Relaxed structures: Cmcm Pd3S(001) on F-43m ZnS(110)

2 cells of Pd3S(001) on 2 of ZnS(110), with [010] along [001]; the film is strained by +3.1% and +0.2% in the plane and −3.5% along its normal. The learned potential PET-MAD placed the film on the substrate, for up to three pairs of terminations. DFT then relaxed up to 6 Å on each side of the interface, with the rest of the substrate held and the rest of the film rigid, and the same atoms of each slab alone.

The interface (24 Pd, 28 S and 20 Zn atoms), relaxed in r2SCAN+rVV10:
72
Lattice="0 5.3705 0 -7.595 0 0 0 0 43.2" pbc="T T F"
S -3.799 4.121 6.782
S -0.002 4.121 6.782
Zn -5.699 3.067 7.347
Zn -1.902 3.067 7.347
Zn -7.593 5.366 8.722
Zn -3.796 5.366 8.722
S -5.695 1.343 8.824
S -1.898 1.343 8.824
Zn -5.695 2.696 10.73
Zn -1.898 2.696 10.73
S -7.594 4.047 10.681
S -3.796 4.047 10.681
Zn -3.798 0 12.601
Zn 0 0 12.601
S -5.696 1.343 12.601
S -1.899 1.343 12.601
Zn -5.696 2.685 14.499
Zn -1.899 2.685 14.499
S -3.798 4.028 14.499
S 0 4.028 14.499
Zn -3.798 0 16.398
Zn 0 0 16.398
S -5.696 1.343 16.398
S -1.899 1.343 16.398
Zn -5.696 2.685 18.297
Zn -1.899 2.685 18.297
S -3.798 4.028 18.297
S 0 4.028 18.297
S -5.697 1.323 20.182
S -1.899 1.345 20.187
Zn -3.789 5.361 20.205
Zn -0.01 5.361 20.205
Zn -5.697 2.675 22.052
Zn -1.901 2.7 22.086
S -7.587 4.025 22.116
S -3.808 4.026 22.117
Zn -7.51 0.133 23.911
Zn -3.884 0.128 23.919
S -1.9 1.283 23.908
S -5.697 1.599 24.105
Pd -5.702 5.225 25.703
Pd -1.903 2.628 25.815
S -1.903 0.86 27.203
S -5.701 3.555 27.222
Pd -3.39 4.482 27.183
Pd -0.417 4.481 27.188
Pd -7.181 1.772 27.278
Pd -4.222 1.772 27.279
Pd -1.905 2.546 28.72
Pd -5.701 5.258 28.75
Pd -7.209 3.377 30.221
Pd -4.196 3.377 30.221
S -1.905 4.265 30.235
Pd -3.405 0.692 30.257
Pd -0.405 0.692 30.256
S -5.703 1.587 30.269
Pd -1.904 2.536 31.759
Pd -5.701 5.221 31.759
S -1.898 0.806 33.249
S -5.696 3.491 33.249
Pd -7.192 1.73 33.278
Pd -4.209 1.727 33.273
Pd -3.394 4.415 33.278
Pd -0.412 4.412 33.273
Pd -1.902 2.483 34.796
Pd -5.699 5.168 34.796
Pd -3.364 0.474 36.088
Pd -0.435 0.474 36.088
Pd -7.162 3.159 36.088
Pd -4.232 3.16 36.088
S -5.698 1.41 36.435
S -1.901 4.096 36.435

The strained slab of Cmcm Pd3S(001) alone (24 Pd and 8 S atoms), relaxed in r2SCAN+rVV10:
32
Lattice="0 5.3705 0 -7.595 0 0 0 0 24" pbc="T T F"
Pd -5.721 0.072 6.695
Pd -1.898 2.755 6.695
S -1.915 0.935 7.954
S -5.702 3.62 7.952
Pd -7.198 1.892 8.127
Pd -4.215 1.881 8.106
Pd -3.403 4.566 8.104
Pd -0.42 4.576 8.126
Pd -1.917 2.584 9.575
Pd -5.702 5.269 9.575
Pd -3.41 0.708 11.078
Pd -0.411 0.71 11.07
S -5.71 1.597 11.095
Pd -7.208 3.395 11.071
Pd -4.21 3.393 11.077
S -1.911 4.283 11.096
Pd -1.911 2.554 12.601
Pd -5.709 5.239 12.601
S -1.906 0.824 14.092
Pd -7.199 1.748 14.121
Pd -4.217 1.745 14.116
S -5.703 3.509 14.092
Pd -3.401 4.433 14.121
Pd -0.419 4.43 14.116
Pd -1.909 2.501 15.638
Pd -5.707 5.186 15.638
Pd -3.372 0.492 16.93
Pd -0.442 0.493 16.93
Pd -7.169 3.177 16.93
Pd -4.24 3.178 16.93
S -5.706 1.429 17.278
S -1.908 4.114 17.278

The interface (24 Pd, 28 S and 20 Zn atoms), relaxed in r2SCAN+rVV10:
72
Lattice="0 5.3705 0 -7.595 0 0 0 0 43.2" pbc="T T F"
S -3.799 4.121 6.661
S -0.002 4.121 6.661
Zn -5.699 3.067 7.227
Zn -1.902 3.067 7.227
Zn -7.593 5.366 8.602
Zn -3.796 5.366 8.602
S -5.695 1.343 8.703
S -1.898 1.343 8.703
Zn -5.695 2.696 10.609
Zn -1.898 2.696 10.609
S -7.594 4.047 10.56
S -3.796 4.047 10.56
Zn -3.798 0 12.48
Zn 0 0 12.48
S -5.696 1.343 12.48
S -1.899 1.343 12.48
Zn -5.696 2.685 14.379
Zn -1.899 2.685 14.379
S -3.798 4.028 14.379
S 0 4.028 14.379
Zn -3.798 0 16.277
Zn 0 0 16.277
S -5.696 1.343 16.277
S -1.899 1.343 16.277
Zn -5.696 2.685 18.176
Zn -1.899 2.685 18.176
S -3.798 4.028 18.176
S 0 4.028 18.176
Zn -3.798 0.016 20.062
S -5.708 1.335 20.064
S -1.888 1.336 20.064
Zn -0.001 5.353 20.096
Zn -5.704 2.694 21.949
Zn -1.893 2.695 21.95
S -3.799 4.001 21.92
S -0.001 4.029 22.026
S -5.645 1.333 23.807
S -1.955 1.329 23.804
Zn -3.802 5.32 23.799
Zn -0.001 0.018 23.919
Pd -5.558 2.501 25.914
Pd -2.04 2.502 25.906
S -3.8 4.194 25.855
Pd -6.182 5.135 26.263
Pd -1.423 5.138 26.258
S -0.003 1.556 26.477
Pd -3.802 0.59 27.474
Pd -0.011 3.313 27.806
S -3.804 2.241 29.067
Pd -5.257 4.103 29.116
Pd -2.355 4.102 29.121
Pd -6.052 1.408 29.186
Pd -1.557 1.405 29.191
S -0.005 5.038 29.295
Pd -3.806 0.575 30.689
Pd -0.008 3.26 30.689
S -0.004 1.537 32.197
Pd -5.303 2.464 32.182
Pd -2.308 2.461 32.179
S -3.801 4.223 32.197
Pd -6.105 5.146 32.179
Pd -1.506 5.15 32.182
Pd -3.805 0.576 33.706
Pd -0.008 3.261 33.706
Pd -6.102 1.302 35.159
Pd -1.508 1.297 35.156
Pd -5.305 3.982 35.156
Pd -2.305 3.987 35.159
S -3.8 2.266 35.333
S -0.003 4.951 35.333
Pd -3.807 0.407 36.561
Pd -0.01 3.092 36.561

The strained slab of Cmcm Pd3S(001) alone (24 Pd and 8 S atoms), relaxed in r2SCAN+rVV10:
32
Lattice="0 5.3705 0 -7.595 0 0 0 0 24" pbc="T T F"
S -0.013 1.768 6.663
S -3.816 4.453 6.663
Pd -6.144 0.028 7.088
Pd -1.482 0.035 7.094
Pd -5.281 2.713 7.088
Pd -2.348 2.72 7.094
Pd -3.815 0.668 8.35
Pd -0.016 3.353 8.35
Pd -6.121 1.444 9.84
Pd -1.507 1.444 9.84
Pd -5.305 4.129 9.84
Pd -2.324 4.13 9.84
S -3.814 2.321 9.923
S -0.017 5.007 9.923
Pd -3.814 0.582 11.407
Pd -0.017 3.267 11.407
S -0.013 1.544 12.915
Pd -5.312 2.471 12.9
Pd -2.317 2.468 12.897
S -3.81 4.23 12.915
Pd -6.114 5.153 12.897
Pd -1.514 5.157 12.9
Pd -3.814 0.583 14.424
Pd -0.017 3.269 14.424
Pd -6.111 1.309 15.877
Pd -1.516 1.304 15.873
Pd -5.314 3.989 15.873
Pd -2.313 3.994 15.877
S -3.809 2.273 16.051
S -0.012 4.958 16.051
Pd -3.816 0.414 17.279
Pd -0.018 3.099 17.279
